Relaxed surfaces of Ti3O13Si2Al2 (P312)

Miller indices refer to the conventional cell with roughly a = 4.9 Å, c = 10.7 Å. A slab's termination, or an adsorbate's site, needn't be the most stable one. Unless it was free, the lattice is the bulk crystal's, which may come from another functional.

A (11-20) slab (10 Al, 65 O, 10 Si and 15 Ti atoms), relaxed in r2SCAN:
100
Lattice="8.3637 0 0 0 10.7659 0 0 0 27.4763" pbc="T T F"
O 3.568 2.853 7.834
O 2.772 7.446 7.865
O 3.638 0.267 7.988
O 6.342 1.423 8.049
O 0.824 1.507 8.026
O 5.439 7.152 8.036
O 8.154 8.476 7.993
Ti 2.45 1.539 8.675
Si 4.032 6.925 8.747
Al 6.677 8.082 8.739
Ti 1.413 8.277 8.715
Ti 5.15 0.441 8.899
Al 7.763 1.928 8.97
O 3.727 5.369 8.97
Si 3.86 3.803 9.102
O 5.828 9.511 9.441
O 2.144 9.582 9.607
O 8.119 3.384 9.859
O 5.282 3.506 9.892
O 2.628 3.18 9.981
O 4.007 7.681 10.252
O 4.207 1.217 10.426
O 6.959 7.417 10.413
O 7.012 1.083 10.488
O 1.225 7.407 10.464
O 1.372 1.09 10.629
Al 2.662 8.66 11.115
Ti 5.57 2.323 11.232
Ti 5.5 8.775 11.213
Si 8.251 6.939 11.301
Al 2.667 2.187 11.447
Si 8.292 3.793 11.386
Ti 0.059 0.211 11.549
O 8.291 5.374 11.519
O 4.073 9.667 11.949
O 1.32 9.569 12.047
O 6.887 9.615 12.048
O 1.261 3.236 12.201
O 4.073 3.211 12.296
O 6.969 3.235 12.252
O 2.805 7.497 12.78
O 8.219 7.553 12.816
O 5.475 7.535 12.858
O 2.701 1.161 12.982
O 5.511 1.166 12.992
O 8.261 1.158 13.068
Si 4.131 6.985 13.634
Ti 1.419 8.608 13.618
Al 6.869 8.57 13.644
Ti 4.276 0 13.738
O 4.147 5.383 13.738
Al 6.869 2.196 13.833
Si 4.131 3.781 13.842
Ti 1.419 2.158 13.859
O 8.261 9.608 14.408
O 2.701 9.605 14.494
O 5.511 9.6 14.484
O 5.475 3.231 14.618
O 8.219 3.213 14.66
O 2.805 3.269 14.697
O 6.969 7.531 15.224
O 4.073 7.555 15.18
O 1.261 7.53 15.275
O 1.32 1.197 15.429
O 6.887 1.151 15.428
O 4.073 1.099 15.527
Ti 0.059 10.555 15.928
O 8.291 5.392 15.957
Al 2.667 8.579 16.03
Si 8.292 6.973 16.09
Si 8.251 3.827 16.175
Ti 5.57 8.443 16.244
Ti 5.5 1.991 16.263
Al 2.662 2.106 16.361
O 1.372 9.676 16.847
O 1.225 3.359 17.012
O 4.207 9.549 17.05
O 7.012 9.683 16.988
O 6.959 3.349 17.063
O 4.007 3.084 17.225
O 2.628 7.586 17.495
O 5.282 7.26 17.585
O 8.119 7.382 17.617
O 2.144 1.184 17.87
O 5.828 1.255 18.035
Si 3.86 6.963 18.374
O 3.727 5.397 18.506
Al 7.763 8.838 18.506
Ti 5.15 10.325 18.577
Al 6.677 2.683 18.737
Si 4.032 3.84 18.729
Ti 1.413 2.489 18.761
Ti 2.45 9.227 18.802
O 5.439 3.614 19.44
O 0.824 9.259 19.45
O 6.342 9.343 19.427
O 8.154 2.29 19.483
O 3.638 10.499 19.488
O 2.772 3.32 19.611
O 3.568 7.912 19.642

A (11-22) slab (10 Al, 65 O, 10 Si and 15 Ti atoms), relaxed in r2SCAN:
100
Lattice="8.3637 0 0 0 11.7992 0 0 0 26.7536" pbc="T T F"
O 0.066 8.518 6.878
O 3.005 7.408 7.29
O 5.646 7.819 7.375
Ti 1.656 8.571 7.674
Al 7.006 8.792 7.773
O 2.334 10.148 7.948
Si 4.338 7.439 8.212
O 6.79 10.563 8.216
O 3.034 3.682 8.627
O 4.35 6.047 9.031
O 4.184 8.703 9.316
Ti 8.043 11.748 9.294
O 8.24 1.819 9.428
Si 4.016 4.575 9.609
O 1.345 8.497 9.605
O 7.077 8.488 9.582
Al 2.714 9.914 9.749
Ti 5.571 10.008 9.826
Ti 1.76 2.997 9.907
O 5.579 1.64 10.01
O 4.15 11.104 9.976
O 2.717 1.586 10.114
O 1.192 11.087 10.075
Al 6.93 2.878 10.288
O 5.469 4.122 10.268
O 8.299 4.23 10.463
O 6.898 11.207 10.531
Si 0.006 8.305 10.573
O 2.825 4.471 10.774
Ti 4.31 1.089 11.064
O 0.058 6.807 11.09
O 2.836 9.518 11.639
Si 8.349 5.328 11.702
O 8.284 9.411 11.776
O 5.507 9.52 11.784
O 1.378 2.71 12.114
O 6.937 2.674 12.09
Ti 1.368 10.935 12.097
O 4.102 2.69 12.165
Al 6.943 10.698 12.284
O 2.704 0.244 12.417
O 8.298 0.249 12.41
O 5.571 0.238 12.456
Ti 5.546 3.792 12.492
Al 2.735 3.955 12.502
O 6.992 5.284 12.649
O 1.291 5.226 12.724
Si 4.106 9.338 12.692
O 4.094 5.303 12.864
Ti 0.243 1.976 13.377
O 4.09 7.876 13.377
O 4.094 10.448 13.89
O 1.291 10.525 14.03
Si 4.106 6.413 14.061
O 6.992 10.467 14.104
Ti 5.546 0.161 14.261
O 2.704 3.708 14.337
O 5.571 3.714 14.297
O 8.298 3.703 14.344
Al 2.735 11.796 14.252
Al 6.943 5.053 14.47
O 1.378 1.243 14.64
O 4.102 1.262 14.589
O 6.937 1.278 14.664
Ti 1.368 4.817 14.657
O 5.507 6.232 14.97
O 8.284 6.34 14.977
O 2.836 6.234 15.115
Si 8.349 10.423 15.052
Ti 4.31 2.864 15.69
O 0.058 8.945 15.663
O 2.825 11.28 15.979
O 6.898 4.544 16.223
Si 0.006 7.447 16.181
O 8.299 11.521 16.291
Al 6.93 1.074 16.466
O 5.469 11.629 16.486
O 2.717 2.367 16.64
O 5.579 2.312 16.744
O 1.192 4.665 16.679
Ti 1.76 0.956 16.847
O 4.15 4.647 16.777
Ti 5.571 5.744 16.928
Al 2.714 5.837 17.004
O 1.345 7.255 17.148
Si 4.016 11.177 17.145
O 7.077 7.263 17.171
O 8.24 2.133 17.325
O 4.184 7.048 17.437
Ti 8.043 4.004 17.459
O 4.35 9.705 17.722
O 3.034 0.271 18.127
O 6.79 5.188 18.537
Si 4.338 8.313 18.541
O 2.334 5.604 18.806
Al 7.006 6.959 18.98
Ti 1.656 7.18 19.079
O 5.646 7.932 19.379
O 3.005 8.344 19.464
O 0.066 7.233 19.876

A (2-1-12) slab (10 Al, 65 O, 10 Si and 15 Ti atoms), relaxed in r2SCAN with the first 54 atoms held:
100
Lattice="8.3637 0 0 0 11.7992 0 0 0 28.4331" pbc="T T F"
O 2.797 10.223 11.718
O 1.372 0.682 11.816
O 5.6 10.199 11.77
O 8.331 10.206 11.756
O 4.138 0.635 11.919
O 7.035 0.651 11.885
O 0 2.935 12.014
Ti 4.182 8.835 12.014
O 4.138 5.235 12.108
O 7.035 5.22 12.142
O 1.372 5.189 12.212
O 2.797 7.447 12.309
O 5.6 7.47 12.258
O 8.331 7.464 12.271
Si 0 4.394 12.668
Ti 1.394 10.692 12.846
Al 6.97 10.868 12.925
Al 2.788 5.814 13.305
Ti 5.576 5.99 13.384
Si 4.182 0.489 13.562
O 6.978 9.234 13.921
O 1.418 9.211 13.973
O 4.149 9.218 13.959
O 5.554 11.493 14.018
O 8.32 11.446 14.122
O 2.853 11.462 14.088
O 4.182 1.947 14.217
Ti 0 7.847 14.217
O 2.853 4.232 14.345
O 8.32 4.247 14.311
O 5.554 4.201 14.415
O 1.418 6.482 14.461
O 4.149 6.476 14.474
O 6.978 6.459 14.512
Si 4.182 3.406 14.871
Ti 5.576 9.704 15.049
Al 2.788 9.88 15.128
Al 6.97 4.826 15.508
Ti 1.394 5.002 15.587
Si 0 11.3 15.765
O 2.797 8.246 16.124
O 5.6 8.223 16.176
O 8.331 8.23 16.162
O 1.372 10.505 16.221
O 4.138 10.458 16.325
O 7.035 10.474 16.291
O 0 0.959 16.42
Ti 4.182 6.859 16.42
O 7.035 3.244 16.548
O 4.138 3.259 16.514
O 1.372 3.213 16.618
O 2.797 5.471 16.715
O 5.6 5.494 16.663
O 8.331 5.488 16.677
O 0.019 1.148 7.433
O 3.101 2.076 7.706
Ti 1.523 1.191 8.448
Al 7.159 1.029 8.674
O 5.493 1.592 9.119
Si 3.99 2.377 9.055
O 1.525 11.387 9.304
O 6.998 11.17 9.376
O 4.241 3.883 9.6
O 4.113 11.098 9.689
O 8.353 1.749 9.798
O 2.841 1.722 10.02
O 2.822 6.084 10.039
O 7.173 8.319 9.997
O 1.373 8.496 10.006
Ti 8.275 9.67 9.968
O 5.579 6.106 10.066
Si 4.23 5.306 10.415
Ti 5.48 11.63 10.538
Al 2.755 0.06 10.694
Ti 1.575 7.025 11.036
Al 6.812 6.913 11.087
Si 0.001 1.474 11.416
Si 0.001 2.421 17.017
Al 6.812 8.781 17.346
Ti 1.575 8.669 17.397
Al 2.755 3.835 17.739
Ti 5.48 4.064 17.895
Si 4.23 10.388 18.018
O 2.841 2.172 18.413
O 1.373 7.198 18.427
O 7.173 7.375 18.436
O 2.822 9.61 18.394
O 5.579 9.588 18.367
Ti 8.275 6.024 18.465
O 8.353 2.146 18.635
O 4.113 4.596 18.744
O 4.241 0.011 18.833
O 1.525 4.307 19.129
O 6.998 4.524 19.057
O 5.493 2.303 19.314
Si 3.99 1.518 19.378
Al 7.159 2.865 19.759
Ti 1.523 2.703 19.986
O 3.101 1.818 20.727
O 0.019 2.747 21
